Relaxed surfaces of CsTa18Nb4S4 (P4/mmm)

Miller indices refer to the conventional cell with roughly a = 4.7 Å, c = 24.1 Å. A slab's termination, or an adsorbate's site, needn't be the most stable one. Unless it was free, the lattice is the bulk crystal's, which may come from another functional.

A (001) slab (2 Cs, 8 Nb, 8 S and 36 Ta atoms), relaxed in r2SCAN:
54
Lattice="6.6384 0 0 0 6.6384 0 0 0 40.4185" pbc="T T F"
Cs 0 0 8.379
S 1.655 1.655 10.946
S 4.983 1.655 10.946
S 1.655 4.983 10.946
S 4.983 4.983 10.946
Nb 3.319 3.319 11.942
Nb 0 0 12.032
Nb 3.319 0 11.963
Nb 0 3.319 11.963
Ta 1.664 1.664 13.664
Ta 4.975 1.664 13.664
Ta 1.664 4.975 13.664
Ta 4.975 4.975 13.664
Ta 0 0 15.272
Ta 3.319 0 15.267
Ta 0 3.319 15.267
Ta 3.319 3.319 15.257
Ta 1.659 1.659 16.934
Ta 4.979 1.659 16.934
Ta 1.659 4.979 16.934
Ta 4.979 4.979 16.934
Ta 0 0 18.569
Ta 3.319 0 18.572
Ta 0 3.319 18.572
Ta 3.319 3.319 18.572
Ta 1.66 1.66 20.209
Ta 4.979 1.66 20.209
Ta 1.66 4.979 20.209
Ta 4.979 4.979 20.209
Ta 0 0 21.846
Ta 3.319 0 21.846
Ta 0 3.319 21.846
Ta 3.319 3.319 21.849
Ta 1.66 1.66 23.485
Ta 4.978 1.66 23.485
Ta 1.66 4.978 23.485
Ta 4.978 4.978 23.485
Ta 3.319 3.319 25.147
Ta 0 0 25.162
Ta 3.319 0 25.152
Ta 0 3.319 25.152
Ta 1.655 1.655 26.755
Ta 4.983 1.655 26.755
Ta 1.655 4.983 26.755
Ta 4.983 4.983 26.755
Nb 3.319 3.319 28.386
Nb 0 0 28.477
Nb 3.319 0 28.455
Nb 0 3.319 28.455
S 1.664 1.664 29.473
S 4.975 1.664 29.473
S 1.664 4.975 29.473
S 4.975 4.975 29.473
Cs 3.319 3.319 32.04

A (100) slab (3 Cs, 12 Nb, 12 S and 54 Ta atoms), relaxed in r2SCAN with the first 27 atoms held:
81
Lattice="4.694 0 0 0 24.0385 0 0 0 28.1151" pbc="T T F"
Ta 2.347 0 12.884
Ta 0 1.635 12.884
Ta 2.347 3.268 12.884
Ta 0 4.943 12.884
Ta 2.347 6.54 12.884
Nb 0 8.207 12.884
S 2.347 9.263 12.884
Cs 0 12.019 12.884
S 2.347 14.775 12.884
Nb 0 15.831 12.884
Ta 2.347 17.499 12.884
Ta 0 19.095 12.884
Ta 2.347 20.771 12.884
Ta 0 22.403 12.884
Ta 0 0 15.231
Ta 2.347 1.633 15.231
Ta 0 3.268 15.231
Ta 2.347 4.94 15.231
Ta 0 6.54 15.231
Nb 2.347 8.241 15.231
S 0 9.263 15.231
S 0 14.775 15.231
Nb 2.347 15.798 15.231
Ta 0 17.499 15.231
Ta 2.347 19.098 15.231
Ta 0 20.771 15.231
Ta 2.347 22.405 15.231
S 2.347 8.817 7.869
S 2.347 15.222 7.869
Cs 0 12.019 8.041
Ta 2.347 6.307 8.201
Ta 2.347 17.731 8.201
Ta 2.347 0 8.317
Ta 0 1.628 8.307
Ta 2.347 3.179 8.303
Ta 0 4.845 8.315
Nb 0 7.945 8.336
Nb 0 16.093 8.336
Ta 0 19.194 8.315
Ta 2.347 20.859 8.303
Ta 0 22.41 8.307
Nb 2.347 8.23 10.497
S 0 9.258 10.503
S 0 14.781 10.503
Nb 2.347 15.808 10.497
Ta 0 0 10.57
Ta 2.347 1.62 10.582
Ta 0 3.258 10.578
Ta 2.347 4.876 10.578
Ta 0 6.496 10.551
Ta 0 17.543 10.551
Ta 2.347 19.163 10.578
Ta 0 20.78 10.578
Ta 2.347 22.419 10.582
Ta 2.347 0 17.543
Ta 0 1.616 17.531
Ta 2.347 3.244 17.534
Ta 0 4.861 17.531
Ta 0 19.178 17.531
Ta 2.347 20.795 17.534
Ta 0 22.423 17.531
Ta 2.347 6.476 17.566
Nb 0 8.179 17.595
S 2.347 9.23 17.627
S 2.347 14.808 17.627
Nb 0 15.859 17.595
Ta 2.347 17.562 17.566
Cs 0 12.019 18.811
Ta 0 0 19.805
Ta 2.347 1.616 19.817
Ta 0 3.156 19.821
Ta 2.347 4.808 19.808
Nb 2.347 7.919 19.785
Nb 2.347 16.119 19.785
Ta 2.347 19.231 19.808
Ta 0 20.883 19.821
Ta 2.347 22.422 19.817
Ta 0 6.256 19.924
Ta 0 17.783 19.924
S 0 8.73 20.246
S 0 15.308 20.246

A (101) slab (3 Cs, 12 Nb, 12 S and 54 Ta atoms), relaxed in r2SCAN with the first 39 atoms held:
81
Lattice="4.694 0 0 0 24.4925 0 0 0 31.4482" pbc="T T F"
Ta 0 24.298 12.582
S 0 13.152 12.797
Ta 2.347 1.408 12.895
Nb 2.347 14.156 12.993
Ta 0 3.053 13.216
Ta 0 15.825 13.319
Ta 2.347 4.619 13.522
Ta 2.347 17.395 13.626
Nb 0 6.256 13.842
Ta 0 19.036 13.946
S 2.347 7.292 14.044
Ta 2.347 20.64 14.259
Cs 0 9.997 14.572
Ta 0 22.243 14.572
Ta 2.347 23.847 14.885
S 2.347 12.702 15.101
Ta 0 0.958 15.199
Nb 0 13.739 15.303
Ta 2.347 2.6 15.519
Ta 2.347 15.375 15.622
Ta 0 4.17 15.826
Ta 0 16.942 15.928
Nb 2.347 5.839 16.152
Ta 2.347 18.586 16.25
S 0 6.843 16.348
Ta 0 20.189 16.562
Ta 2.347 21.794 16.876
Ta 0 23.399 17.189
S 0 12.252 17.404
Ta 2.347 0.508 17.502
Nb 2.347 13.256 17.6
Ta 0 2.153 17.823
Ta 0 14.925 17.926
Ta 2.347 3.72 18.129
Ta 2.347 16.495 18.233
Nb 0 5.356 18.449
Ta 0 18.137 18.553
S 2.347 6.393 18.651
Ta 2.347 19.741 18.866
S 0 14.632 8.005
Nb 2.347 15.342 8.588
Ta 0 17.011 8.767
Ta 2.347 18.408 9.158
Ta 0 20.034 9.463
Ta 2.347 21.552 9.764
Cs 0 10.877 9.932
Ta 0 23.136 10.074
Ta 2.347 0.252 10.373
S 2.347 13.621 10.457
Ta 0 1.799 10.673
Nb 0 14.686 10.684
Ta 2.347 3.432 11.008
Ta 2.347 16.34 11.039
Ta 0 4.907 11.17
S 0 7.428 11.375
Ta 0 17.917 11.383
Nb 2.347 6.511 11.648
Ta 2.347 19.504 11.691
Ta 0 21.107 12.003
Ta 2.347 22.704 12.294
Ta 0 21.331 19.153
Ta 2.347 22.926 19.443
Cs 0 9.184 19.614
Ta 0 0.029 19.753
Nb 0 13.081 19.806
Ta 2.347 1.615 20.06
S 2.347 12.145 20.084
Ta 2.347 14.66 20.283
Ta 0 3.189 20.423
Ta 0 16.121 20.442
Nb 2.347 4.871 20.772
Ta 2.347 17.751 20.777
S 0 5.843 20.979
Ta 0 19.29 21.074
Ta 2.347 20.897 21.372
Ta 0 22.479 21.683
Ta 2.347 23.989 21.986
Ta 0 1.11 22.296
Ta 2.347 2.5 22.681
Nb 0 4.185 22.879
S 2.347 4.837 23.48

A (101) slab (5 Cs, 20 Nb, 20 S and 90 Ta atoms), relaxed in r2SCAN with the first 39 atoms held:
135
Lattice="4.694 0 0 0 24.4925 0 0 0 40.6622" pbc="T T F"
Ta 0 23.399 17.189
S 0 12.252 17.404
Ta 2.347 0.508 17.502
Nb 2.347 13.256 17.6
Ta 0 2.153 17.823
Ta 0 14.925 17.926
Ta 2.347 3.72 18.129
Ta 2.347 16.495 18.233
Nb 0 5.356 18.449
Ta 0 18.137 18.553
S 2.347 6.393 18.651
Ta 2.347 19.741 18.866
Cs 0 9.098 19.179
Ta 0 21.344 19.179
Ta 2.347 22.947 19.492
S 2.347 11.802 19.708
Ta 0 0.059 19.806
Nb 0 12.839 19.91
Ta 2.347 1.7 20.126
Ta 2.347 14.475 20.229
Ta 0 3.27 20.433
Ta 0 16.042 20.535
Nb 2.347 4.939 20.759
Ta 2.347 17.687 20.857
S 0 5.943 20.955
Ta 0 19.289 21.169
Ta 2.347 20.894 21.483
Ta 0 22.499 21.796
S 0 11.353 22.011
Ta 2.347 24.101 22.109
Nb 2.347 12.356 22.207
Ta 0 1.253 22.43
Ta 0 14.026 22.533
Ta 2.347 2.82 22.736
Ta 2.347 15.596 22.84
Nb 0 4.457 23.056
Ta 0 17.237 23.16
S 2.347 5.493 23.258
Ta 2.347 18.841 23.473
S 0 14.638 7.938
Nb 2.347 15.328 8.56
Ta 0 16.99 8.781
Ta 2.347 18.378 9.198
Ta 0 20.005 9.517
Ta 2.347 21.512 9.826
Cs 0 10.81 9.882
Ta 0 23.093 10.141
Ta 2.347 0.196 10.433
S 2.347 13.568 10.383
Nb 0 14.641 10.607
Ta 0 1.723 10.712
Ta 2.347 3.359 11.027
Ta 2.347 16.297 11.039
Ta 0 4.824 11.176
S 0 7.352 11.291
Ta 0 17.874 11.407
Nb 2.347 6.43 11.603
Ta 2.347 19.462 11.737
Ta 0 21.071 12.062
Ta 2.347 22.665 12.351
S 0 13.115 12.695
Ta 0 24.257 12.664
Nb 2.347 14.09 12.909
Ta 2.347 1.381 12.96
Ta 0 2.978 13.249
Ta 0 15.764 13.296
Ta 2.347 4.573 13.521
Ta 2.347 17.34 13.661
Nb 0 6.256 13.76
S 2.347 7.297 13.969
Ta 0 18.974 13.99
Ta 2.347 20.601 14.312
Cs 0 9.979 14.521
Ta 0 22.222 14.623
Ta 2.347 23.844 14.926
S 2.347 12.69 15.065
Ta 0 0.975 15.233
Nb 0 13.711 15.254
Ta 2.347 2.606 15.546
Ta 2.347 15.331 15.618
Ta 0 4.193 15.813
Ta 0 16.906 15.933
Nb 2.347 5.868 16.124
S 0 6.844 16.289
Ta 2.347 18.549 16.273
Ta 0 20.165 16.58
Ta 2.347 21.784 16.899
Ta 0 20.454 23.762
Cs 0 8.183 23.886
Ta 2.347 22.071 24.079
S 2.347 10.903 24.377
Ta 0 23.69 24.388
Nb 0 11.913 24.548
Ta 2.347 0.84 24.731
Ta 2.347 13.551 24.849
Ta 0 2.418 25.048
Ta 0 15.136 25.113
Nb 2.347 4.075 25.417
Ta 2.347 16.772 25.424
S 0 5.059 25.606
Ta 0 18.391 25.729
Ta 2.347 20.018 26.033
Ta 0 21.644 26.344
S 0 10.451 26.703
Ta 2.347 23.263 26.666
Nb 2.347 11.457 26.898
Ta 0 0.407 27.004
Ta 0 13.181 27.137
Ta 2.347 1.981 27.371
Ta 2.347 14.78 27.407
Nb 0 3.618 27.741
Ta 0 16.371 27.696
S 2.347 4.633 27.964
Ta 2.347 17.985 27.99
Ta 0 19.573 28.301
Ta 2.347 21.163 28.594
Ta 0 22.761 28.918
Cs 0 7.453 28.951
Nb 0 11.371 29.064
Ta 2.347 24.346 29.249
S 2.347 10.428 29.388
Ta 2.347 12.951 29.486
Ta 0 1.429 29.638
Ta 0 14.401 29.634
Ta 2.347 16.033 29.947
Nb 2.347 3.109 30.054
Ta 0 17.55 30.223
S 0 4.083 30.265
Ta 2.347 19.14 30.515
Ta 0 20.715 30.831
Ta 2.347 22.214 31.143
Ta 0 23.827 31.471
Ta 2.347 0.714 31.884
Nb 0 2.389 32.122
S 2.347 3.027 32.753

A (201) slab (5 Cs, 20 Nb, 20 S and 90 Ta atoms), relaxed in r2SCAN with the first 48 atoms held:
135
Lattice="4.694 0 0 0 48.3056 0 0 0 27.7917" pbc="T T F"
Ta 0 1.171 11.853
Ta 2.347 25.322 11.853
Ta 2.347 2.796 12.011
Ta 0 26.949 12.011
Ta 0 4.464 12.174
Ta 2.347 28.614 12.174
Ta 2.347 6.053 12.329
Ta 0 30.206 12.329
Nb 0 7.712 12.491
Nb 2.347 31.898 12.495
S 2.347 8.763 12.594
S 0 32.916 12.594
Cs 0 11.506 12.862
S 2.347 14.249 13.13
S 0 38.402 13.13
Nb 0 15.3 13.232
Nb 2.347 39.42 13.229
Ta 2.347 16.96 13.394
Ta 0 41.112 13.394
Ta 0 18.549 13.549
Ta 2.347 42.705 13.55
Ta 2.347 20.216 13.712
Ta 0 44.369 13.712
Ta 0 21.841 13.871
Ta 2.347 45.996 13.871
Ta 2.347 23.469 14.03
Ta 0 47.621 14.03
Ta 2.347 0.942 14.188
Ta 0 25.096 14.189
Ta 0 2.568 14.347
Ta 2.347 26.721 14.347
Ta 2.347 4.233 14.51
Ta 0 28.389 14.51
Ta 0 5.825 14.665
Ta 2.347 29.978 14.665
Nb 2.347 7.517 14.831
Nb 0 31.637 14.827
S 0 8.535 14.93
S 2.347 32.688 14.93
Cs 0 35.431 15.198
S 0 14.021 15.466
S 2.347 38.174 15.466
Nb 2.347 15.039 15.565
Nb 0 39.225 15.568
Ta 0 16.732 15.73
Ta 2.347 40.884 15.73
Ta 2.347 18.324 15.886
Ta 0 42.473 15.885
S 2.347 15.173 8.196
S 0 39.421 8.217
Cs 0 12.18 8.261
Nb 0 16.036 8.733
Nb 2.347 40.194 8.726
Ta 2.347 17.66 8.764
Ta 0 41.865 8.758
Ta 0 19.098 9.011
Ta 2.347 43.288 9.005
Ta 0 44.945 9.147
Ta 2.347 20.765 9.152
Ta 0 22.288 9.317
Ta 2.347 46.461 9.313
Ta 2.347 23.922 9.479
Ta 0 48.086 9.477
Ta 2.347 1.424 9.621
Ta 0 25.565 9.626
Ta 0 2.973 9.757
Ta 2.347 27.115 9.76
Ta 2.347 4.638 9.94
S 0 8.651 9.927
Ta 0 28.781 9.94
S 2.347 32.775 9.92
Ta 0 6.117 9.967
Ta 2.347 30.247 9.964
Cs 0 35.843 10.023
Nb 2.347 7.759 10.283
Nb 0 31.868 10.283
S 0 14.506 10.771
S 2.347 38.678 10.757
Nb 2.347 15.52 10.855
Nb 0 39.726 10.885
Ta 0 17.241 11.083
Ta 2.347 41.412 11.076
Ta 2.347 18.849 11.262
Ta 0 43.018 11.27
Ta 0 20.458 11.417
Ta 2.347 44.627 11.419
Ta 2.347 22.097 11.569
Ta 0 46.256 11.572
Ta 0 23.711 11.703
Ta 2.347 47.87 11.702
Ta 0 19.964 16.017
Ta 2.347 44.123 16.019
Ta 2.347 21.603 16.173
Ta 0 45.761 16.173
Ta 0 23.213 16.344
Ta 2.347 47.372 16.346
Ta 0 0.683 16.481
Ta 2.347 24.826 16.479
Ta 2.347 2.314 16.638
Ta 0 26.451 16.634
Ta 0 3.923 16.79
Ta 2.347 28.059 16.785
Ta 2.347 5.529 16.984
Ta 0 29.664 16.999
Nb 0 7.215 17.177
Nb 2.347 31.368 17.188
S 2.347 8.262 17.304
S 0 32.347 17.298
Nb 0 15.063 17.776
Nb 2.347 39.204 17.779
Cs 0 11.09 18.073
S 2.347 14.157 18.145
Ta 2.347 16.682 18.094
Ta 0 18.152 18.115
S 0 38.368 18.123
Ta 0 40.863 18.108
Ta 2.347 42.321 18.119
Ta 2.347 19.816 18.291
Ta 0 43.985 18.293
Ta 0 21.346 18.416
Ta 2.347 45.516 18.416
Ta 2.347 22.986 18.56
Ta 0 47.151 18.562
Ta 2.347 0.475 18.738
Ta 0 24.607 18.733
Ta 0 1.991 18.906
Ta 2.347 26.123 18.905
Ta 2.347 3.651 19.05
Ta 0 27.773 19.058
Ta 0 5.077 19.3
Nb 2.347 6.748 19.333
Ta 2.347 29.185 19.305
Nb 0 30.883 19.352
S 0 7.52 19.846
S 2.347 31.585 19.887

A (201) slab (5 Cs, 20 Nb, 20 S and 90 Ta atoms), relaxed in r2SCAN with the first 55 atoms held:
135
Lattice="4.694 0 0 0 48.3056 0 0 0 29.8598" pbc="T T F"
Cs 0 35.431 12.594
S 0 14.021 12.862
S 2.347 38.174 12.862
Nb 2.347 15.039 12.961
Nb 0 39.225 12.964
Ta 0 16.732 13.126
Ta 2.347 40.884 13.126
Ta 2.347 18.324 13.282
Ta 0 42.473 13.282
Ta 0 19.988 13.444
Ta 2.347 44.141 13.444
Ta 2.347 21.615 13.603
Ta 0 45.766 13.603
Ta 0 23.241 13.762
Ta 2.347 47.393 13.762
Ta 0 0.715 13.921
Ta 2.347 24.866 13.921
Ta 2.347 2.34 14.08
Ta 0 26.493 14.08
Ta 0 4.008 14.242
Ta 2.347 28.157 14.242
Ta 2.347 5.597 14.397
Ta 0 29.75 14.397
Nb 0 7.256 14.559
Nb 2.347 31.442 14.563
S 2.347 8.307 14.662
S 0 32.46 14.662
Cs 0 11.05 14.93
S 2.347 13.793 15.198
S 0 37.946 15.198
Nb 0 14.844 15.3
Nb 2.347 38.964 15.297
Ta 2.347 16.503 15.462
Ta 0 40.656 15.462
Ta 0 18.092 15.617
Ta 2.347 42.248 15.618
Ta 2.347 19.76 15.78
Ta 0 43.913 15.78
Ta 0 21.385 15.939
Ta 2.347 45.54 15.939
Ta 2.347 23.012 16.098
Ta 0 47.165 16.098
Ta 2.347 0.485 16.257
Ta 0 24.64 16.257
Ta 0 2.112 16.415
Ta 2.347 26.265 16.415
Ta 2.347 3.777 16.578
Ta 0 27.933 16.578
Ta 0 5.369 16.733
Ta 2.347 29.521 16.733
Nb 2.347 7.061 16.899
Nb 0 31.181 16.895
S 0 8.079 16.998
S 2.347 32.232 16.998
Cs 0 34.975 17.266
S 0 15.015 7.947
Nb 2.347 15.78 8.465
Ta 0 17.455 8.481
Ta 2.347 18.887 8.739
Ta 0 20.535 8.885
Ta 2.347 22.07 9.039
Ta 0 23.674 9.208
Ta 2.347 25.28 9.35
Ta 0 26.81 9.494
S 0 32.381 9.627
Ta 2.347 28.447 9.66
Ta 0 29.895 9.684
Nb 2.347 31.547 9.987
Cs 0 11.481 10.208
S 0 38.878 10.308
S 2.347 14.256 10.492
Nb 0 15.338 10.61
Ta 2.347 17.018 10.809
Nb 2.347 39.639 10.79
Ta 0 41.332 10.782
Ta 0 18.621 10.998
Ta 2.347 42.754 11.058
Ta 2.347 20.23 11.153
Ta 0 44.42 11.209
Ta 0 21.85 11.315
Ta 2.347 45.996 11.371
Ta 2.347 23.459 11.462
Ta 0 47.611 11.531
Ta 0 25.066 11.631
Ta 2.347 0.933 11.687
Ta 0 2.515 11.839
Ta 2.347 26.684 11.783
Ta 0 28.29 11.943
Ta 2.347 4.183 12.014
Ta 0 5.655 12.028
S 0 8.19 12.008
Ta 2.347 29.895 12.057
Nb 0 31.578 12.198
S 2.347 32.626 12.276
Nb 2.347 7.299 12.35
Nb 0 38.997 17.512
S 0 13.557 17.563
Nb 2.347 14.583 17.674
Ta 0 16.313 17.786
S 2.347 38.094 17.845
Ta 2.347 40.622 17.836
Ta 0 42.08 17.848
Ta 2.347 17.929 17.919
Ta 2.347 43.748 18.023
Ta 0 19.539 18.075
Ta 2.347 21.166 18.23
Ta 0 45.324 18.173
Ta 2.347 46.946 18.332
Ta 0 22.775 18.398
Ta 0 0.268 18.487
Ta 2.347 24.386 18.541
Ta 2.347 1.845 18.643
Ta 0 26.003 18.703
Ta 0 3.516 18.798
Ta 2.347 27.611 18.856
Ta 2.347 4.955 19.066
Nb 0 6.607 19.064
Ta 0 29.214 19.067
Nb 2.347 30.921 19.255
S 0 31.908 19.364
S 2.347 7.44 19.574
Cs 0 10.6 19.762
Nb 0 14.65 19.849
Ta 2.347 16.265 20.14
S 2.347 13.736 20.231
Ta 0 17.733 20.171
Ta 2.347 19.387 20.349
Ta 0 20.929 20.496
Ta 2.347 22.546 20.642
Ta 0 24.152 20.812
Ta 2.347 25.685 20.97
Ta 0 27.323 21.128
Ta 2.347 28.744 21.38
Nb 0 30.442 21.415
S 2.347 31.144 21.955

A (210) slab (5 Cs, 20 Nb, 20 S and 90 Ta atoms), relaxed in r2SCAN with the first 54 atoms held:
135
Lattice="10.4962 0 0 0 24.0385 0 0 0 25.8265" pbc="T T F"
Ta 1.05 0 11.339
Ta 6.298 1.635 11.339
Ta 1.05 3.268 11.339
Ta 6.298 4.943 11.339
Ta 1.05 6.54 11.339
Nb 6.298 8.207 11.339
S 1.05 9.263 11.339
Cs 6.298 12.019 11.339
S 1.05 14.775 11.339
Nb 6.298 15.831 11.339
Ta 1.05 17.499 11.339
Ta 6.298 19.095 11.339
Ta 1.05 20.771 11.339
Ta 6.298 22.403 11.339
Ta 4.198 0 12.388
Ta 9.447 1.633 12.388
Ta 4.198 3.268 12.388
Ta 9.447 4.94 12.388
Ta 4.198 6.54 12.388
Nb 9.447 8.241 12.388
S 4.198 9.263 12.388
S 4.198 14.775 12.388
Nb 9.447 15.798 12.388
Ta 4.198 17.499 12.388
Ta 9.447 19.098 12.388
Ta 4.198 20.771 12.388
Ta 9.447 22.405 12.388
Ta 7.347 0 13.438
Ta 2.099 1.635 13.438
Ta 7.347 3.268 13.438
Ta 2.099 4.943 13.438
Ta 7.347 6.54 13.438
Nb 2.099 8.207 13.438
S 7.347 9.263 13.438
Cs 2.099 12.019 13.438
S 7.347 14.775 13.438
Nb 2.099 15.831 13.438
Ta 7.347 17.499 13.438
Ta 2.099 19.095 13.438
Ta 7.347 20.771 13.438
Ta 2.099 22.403 13.438
Ta 0 0 14.488
Ta 5.248 1.633 14.488
Ta 0 3.268 14.488
Ta 5.248 4.94 14.488
Ta 0 6.54 14.488
Nb 5.248 8.241 14.488
S 0 9.263 14.488
S 0 14.775 14.488
Nb 5.248 15.798 14.488
Ta 0 17.499 14.488
Ta 5.248 19.098 14.488
Ta 0 20.771 14.488
Ta 5.248 22.405 14.488
S 1.906 8.651 7.98
S 1.906 15.387 7.98
Ta 7.485 4.78 8.331
Ta 7.485 19.258 8.331
Ta 2.177 0 8.431
Ta 7.441 1.627 8.442
Ta 2.236 3.213 8.413
Ta 2.36 6.288 8.351
Nb 7.437 7.635 8.354
Nb 7.437 16.404 8.354
Ta 2.36 17.751 8.351
Ta 2.236 20.825 8.413
Ta 7.441 22.411 8.442
Cs 0.933 12.019 8.587
S 5.303 8.881 9.098
S 5.303 15.158 9.098
Ta 5.314 0 9.236
Ta 0.074 1.657 9.237
Ta 5.275 3.211 9.203
Ta 0.08 4.896 9.205
Ta 5.246 6.274 9.197
Ta 5.246 17.764 9.197
Ta 0.08 19.143 9.205
Ta 5.275 20.827 9.203
Ta 0.074 22.381 9.237
Nb 10.456 7.924 9.313
Nb 10.456 16.114 9.313
Nb 3.166 8.176 10.217
S 8.425 9.11 10.199
S 8.425 14.928 10.199
Nb 3.166 15.863 10.217
Ta 8.402 0 10.317
Ta 3.144 1.61 10.335
Ta 8.401 3.266 10.331
Ta 8.401 20.772 10.331
Ta 3.144 22.429 10.335
Ta 3.162 4.842 10.391
Ta 8.393 6.407 10.355
Ta 8.393 17.631 10.355
Ta 3.162 19.196 10.391
Ta 8.382 4.845 15.435
Ta 8.382 19.193 15.435
Ta 3.145 0 15.51
Ta 8.403 1.61 15.494
Ta 3.147 3.272 15.497
Ta 3.15 6.415 15.47
Ta 3.15 17.623 15.47
Ta 3.147 20.766 15.497
Ta 8.403 22.428 15.494
Nb 8.366 8.17 15.606
S 3.122 9.132 15.622
S 3.122 14.907 15.622
Nb 8.366 15.868 15.606
Nb 1.081 7.952 16.514
Nb 1.081 16.087 16.514
Ta 6.231 0 16.591
Ta 0.976 1.655 16.589
Ta 6.272 3.213 16.618
Ta 0.969 4.9 16.619
Ta 6.3 6.298 16.618
Ta 6.3 17.74 16.618
Ta 0.969 19.139 16.619
Ta 6.272 20.826 16.618
Ta 0.976 22.383 16.589
S 6.239 8.925 16.75
Cs 9.192 12.019 16.831
S 6.239 15.113 16.75
Cs 4.52 12.019 17.291
Ta 9.371 0 17.396
Ta 4.107 1.632 17.383
Ta 9.316 3.217 17.411
Ta 9.316 20.822 17.411
Ta 4.107 22.407 17.383
Ta 4.079 4.8 17.483
Ta 9.195 6.298 17.467
Nb 4.094 7.64 17.474
Nb 4.094 16.399 17.474
Ta 9.195 17.741 17.467
Ta 4.079 19.238 17.483
S 9.623 8.669 17.842
S 9.623 15.37 17.842

A (111) slab (4 Cs, 16 Nb, 16 S and 72 Ta atoms), relaxed in r2SCAN with the first 42 atoms held:
108
Lattice="6.6384 0 0 3.3192 24.2666 0 0 0 30.2821" pbc="T T F"
Cs 6.638 10.998 12.745
Ta 4.979 23.132 12.745
Ta 8.298 23.132 12.745
Ta 1.66 2.102 13.192
Ta 4.979 2.102 13.192
Nb 3.319 14.741 13.262
Nb 6.638 14.774 13.266
Ta 1.66 5.344 13.64
Ta 4.979 5.344 13.64
Ta 3.319 18.011 13.713
Ta 6.638 18.008 13.713
S 1.66 8.041 14.012
S 4.979 8.041 14.012
Ta 3.319 21.287 14.166
Ta 6.638 21.285 14.165
Ta 3.319 0.258 14.613
Ta 6.638 0.256 14.612
S 4.979 13.501 14.766
S 8.298 13.501 14.766
Ta 3.319 3.535 15.065
Ta 6.638 3.532 15.065
Ta 4.979 16.199 15.138
Ta 8.298 16.199 15.138
Nb 3.319 6.768 15.512
Nb 6.638 6.801 15.516
Ta 4.979 19.44 15.586
Ta 8.298 19.44 15.586
Cs 3.319 10.544 16.033
Ta 4.979 22.678 16.033
Ta 8.298 22.678 16.033
Ta 1.66 1.648 16.48
Ta 4.979 1.648 16.48
Nb 6.638 14.287 16.55
Nb 3.319 14.32 16.554
Ta 1.66 4.89 16.928
Ta 4.979 4.89 16.928
Ta 3.319 17.554 17.001
Ta 6.638 17.557 17.001
S 1.66 7.587 17.3
S 4.979 7.587 17.3
Ta 3.319 20.831 17.453
Ta 6.638 20.833 17.454
S 4.938 14.969 8.131
S 8.339 14.969 8.131
Ta 5.261 17.337 8.633
Ta 8.016 17.337 8.633
Cs 3.319 11.299 9.168
Ta 4.995 20.353 9.186
Ta 8.282 20.353 9.186
Ta 4.981 23.566 9.659
Ta 8.296 23.566 9.659
Nb 6.638 15.261 9.945
Nb 3.319 15.295 9.993
Ta 1.665 2.481 10.097
Ta 4.974 2.481 10.097
Ta 3.319 18.467 10.371
S 1.656 8.272 10.512
S 4.982 8.272 10.512
Ta 6.638 18.565 10.547
Ta 1.664 5.724 10.631
Ta 4.974 5.724 10.631
Ta 3.319 21.738 10.859
Ta 6.638 21.747 10.877
Ta 3.319 0.709 11.331
Ta 6.638 0.713 11.325
S 4.967 13.979 11.449
S 8.31 13.979 11.449
Ta 3.319 3.944 11.812
Ta 6.638 3.944 11.809
Ta 4.979 16.669 11.832
Ta 8.298 16.669 11.832
Nb 3.319 7.33 12.103
Nb 6.638 7.297 12.092
Ta 4.943 19.896 12.284
Ta 8.333 19.896 12.284
Ta 3.319 24.066 17.946
Ta 6.638 24.065 17.944
Ta 3.319 3.023 18.286
Ta 6.638 3.026 18.287
S 4.979 13.17 18.267
S 8.298 13.17 18.267
Ta 4.978 15.837 18.391
Ta 8.298 15.837 18.391
Nb 6.638 6.336 18.806
Nb 3.319 6.36 18.816
Ta 4.978 18.96 18.872
Ta 8.299 18.96 18.872
Ta 4.979 22.207 19.361
Ta 8.298 22.207 19.361
Ta 1.66 1.2 19.778
Ta 4.978 1.2 19.778
Cs 6.638 10.183 19.819
Nb 3.319 14.362 19.845
Nb 6.638 14.378 19.85
Ta 1.66 4.322 20.111
Ta 4.978 4.322 20.111
Ta 3.319 17.123 20.226
Ta 6.638 17.123 20.221
Ta 3.319 20.352 20.517
Ta 6.638 20.351 20.515
S 1.654 6.909 20.74
S 4.984 6.909 20.74
Ta 3.319 23.673 20.988
Ta 6.638 23.675 20.987
Ta 3.319 2.591 21.563
Ta 6.638 2.585 21.564
Nb 3.319 5.317 21.916
Nb 6.638 5.311 21.917
